Relaxed structures from a DFT study of the etch step (*O)3SiH + HF(g) + HF(g) → (*O)2SiHF + *OH + HF(g) (HF breaking the Si-O back bond, with a second HF as the proton's relay) on α-cristobalite SiO2(101) with 4.9 Si-H per nm²

They can include metastable forms, forms that only their symmetry keeps from distorting, and reference structures, such as a clean host or a free molecule. Many lattices were held, and may come from another functional. Learned potentials proposed many of the starting structures, and made any amorphous part.

A slab (1 F, 17 H, 56 O and 32 Si atoms), relaxed in r2SCAN+rVV10 with the first 40 atoms held:
106
Lattice="12.8567 0 0 -2.0524 12.6918 0 0 0 22.5" pbc="T T F"
H 7.08 2.814 6
H 3.353 5.987 6
H -0.375 9.16 6
H 8.755 12.333 6
H 1.73 0.184 6.474
H 10.859 3.357 6.474
H 7.132 6.53 6.474
H 3.405 9.703 6.474
O 5.86 1.102 7.332
O 2.133 4.275 7.332
O 11.262 7.448 7.332
O 7.535 10.621 7.332
Si 6.589 2.542 7.355
Si 2.862 5.715 7.355
Si -0.866 8.888 7.355
Si 8.264 12.061 7.355
Si 2.254 0.294 7.843
O 9.266 0.518 7.774
Si 11.383 3.467 7.843
O 5.539 3.691 7.774
Si 7.656 6.64 7.843
O 1.812 6.864 7.774
Si 3.929 9.813 7.843
O 10.942 10.037 7.774
O 0 2.816 7.898
O 9.129 5.989 7.898
O 5.402 9.162 7.898
O 1.675 12.335 7.898
Si 5.232 0.017 8.345
O 2.383 1.84 8.29
Si 1.505 3.19 8.345
O 11.512 5.013 8.29
Si 10.634 6.363 8.345
O 7.785 8.186 8.29
Si 6.907 9.536 8.345
O 4.058 11.358 8.29
O 7.806 2.577 8.414
O 4.078 5.75 8.414
O 0.351 8.923 8.414
O 9.48 12.096 8.414
Si 9.102 1.717 8.849
Si 5.378 4.893 8.846
Si 1.651 8.068 8.845
Si 10.78 11.24 8.844
O 10.407 2.672 8.866
O 6.682 5.846 8.867
O 2.956 9.019 8.868
O -0.772 12.193 8.868
O 5.26 0.645 9.835
O 1.532 3.819 9.835
O 10.666 6.994 9.834
O 6.94 10.163 9.832
O 8.893 1.125 10.336
O 5.178 4.299 10.334
O 1.444 7.485 10.334
O 10.583 10.65 10.332
Si 4.678 0.427 11.318
O 0.146 2.146 11.305
Si 0.925 3.562 11.306
O 9.261 5.364 11.326
Si 10.074 6.764 11.316
O 5.753 8.316 11.298
Si 6.353 9.827 11.294
O 1.981 11.646 11.43
O 3.534 1.534 11.628
O 5.161 10.884 11.59
O -0.1 4.747 11.69
O 9.067 7.962 11.701
Si 9.488 1.331 11.821
Si 5.753 4.399 11.84
Si 2.05 7.636 11.825
Si -1.68 10.84 11.823
O 7.231 3.742 11.939
O 3.522 6.973 11.894
O -0.202 10.188 11.917
O 10.929 0.618 11.955
O 9.688 2.905 12.162
O -1.541 12.4 12.226
Si 12.447 1.034 12.347
Si 8.74 4.207 12.33
O 5.883 5.927 12.344
Si 5.043 7.309 12.348
O 2.194 9.185 12.272
O 5.841 0.667 12.408
O 2.112 3.58 12.409
O 11.272 6.766 12.404
O 7.535 9.96 12.395
Si 1.306 10.537 12.397
H 4.682 10.737 12.414
Si 3.412 2.682 12.775
O 4.745 3.6 12.812
Si -0.261 5.916 12.806
O 1.046 6.872 12.832
Si 8.868 9.134 12.812
O 10.17 10.1 12.845
O 8.48 0.672 12.891
Si 7.001 0.577 13.51
H 12.52 1.556 13.719
H 8.796 4.684 13.719
H 5.064 7.896 13.697
H 1.325 11.01 13.789
H 3.242 2.09 14.107
H -0.437 5.354 14.147
H 8.696 8.569 14.153
F 4.811 11.842 14.213
H 6.802 1.595 14.542

A slab (1 F, 17 H, 56 O and 32 Si atoms), relaxed in r2SCAN+rVV10 with the first 40 atoms held:
106
Lattice="12.8567 0 0 -2.0524 12.6918 0 0 0 22.5" pbc="T T F"
H 7.08 2.814 6
H 3.353 5.987 6
H -0.375 9.16 6
H 8.755 12.333 6
H 1.73 0.184 6.474
H 10.859 3.357 6.474
H 7.132 6.53 6.474
H 3.405 9.703 6.474
O 5.86 1.102 7.332
O 2.133 4.275 7.332
O 11.262 7.448 7.332
O 7.535 10.621 7.332
Si 6.589 2.542 7.355
Si 2.862 5.715 7.355
Si -0.866 8.888 7.355
Si 8.264 12.061 7.355
Si 2.254 0.295 7.843
O 9.267 0.518 7.774
Si 11.383 3.467 7.843
O 5.539 3.691 7.774
Si 7.656 6.64 7.843
O 1.812 6.864 7.774
Si 3.929 9.813 7.843
O 10.941 10.037 7.774
O 0 2.816 7.898
O 9.129 5.989 7.898
O 5.402 9.162 7.898
O 1.675 12.335 7.898
Si 5.232 0.017 8.345
O 2.383 1.84 8.29
Si 1.505 3.19 8.345
O 11.512 5.013 8.29
Si 10.634 6.363 8.345
O 7.785 8.186 8.29
Si 6.907 9.536 8.345
O 4.058 11.358 8.29
O 7.806 2.577 8.414
O 4.078 5.75 8.414
O 0.351 8.923 8.414
O 9.481 12.096 8.414
Si 9.104 1.719 8.843
Si 5.377 4.892 8.845
Si 1.648 8.062 8.843
Si 10.774 11.238 8.843
O 10.409 2.674 8.863
O 6.68 5.848 8.866
O 2.953 9.019 8.87
O -0.773 12.187 8.868
O 1.56 3.843 9.823
O 10.701 7.019 9.821
O 6.925 10.159 9.843
O 5.261 0.604 9.86
O 8.922 1.12 10.328
O 5.182 4.29 10.33
O 1.443 7.427 10.311
O 10.517 10.652 10.323
Si 4.636 0.31 11.32
O 0.349 2.088 11.309
Si 1.032 3.551 11.316
O 9.312 5.358 11.256
Si 10.125 6.749 11.3
O 5.677 8.394 11.313
Si 6.388 9.85 11.332
O 1.784 11.592 11.26
O 3.638 1.513 11.717
O -0.056 4.664 11.743
O 9.115 7.932 11.717
O 11.062 0.645 11.844
Si 9.609 1.352 11.766
Si 5.819 4.413 11.811
Si 2.047 7.589 11.8
O -0.277 10.027 11.817
Si -1.702 10.781 11.799
O 5.332 10.976 11.791
O 7.299 3.767 11.858
O 3.529 6.952 11.885
O 9.799 2.932 12.08
O 2.141 9.149 12.199
O -1.461 12.325 12.219
Si 12.573 0.993 12.313
Si 8.807 4.199 12.265
O 5.93 5.96 12.273
Si 5.042 7.312 12.339
Si 1.209 10.469 12.285
O 2.248 3.621 12.38
O 11.315 6.714 12.393
O 7.579 9.904 12.421
O 5.768 0.21 12.485
O 8.6 0.696 12.837
Si 3.52 2.708 12.813
O 4.861 3.61 12.831
Si -0.231 5.863 12.824
O 1.076 6.817 12.83
Si 8.905 9.08 12.841
O 10.17 10.088 12.871
Si 4.498 11.588 13.027
H 3.547 10.592 13.51
H 8.908 0.451 13.711
H 12.6 1.496 13.695
H 8.865 4.671 13.657
H 5.071 7.845 13.71
H 1.173 10.995 13.655
H 3.307 2.173 14.16
H -0.421 5.335 14.177
H 8.738 8.506 14.18
F 5.333 11.867 14.354
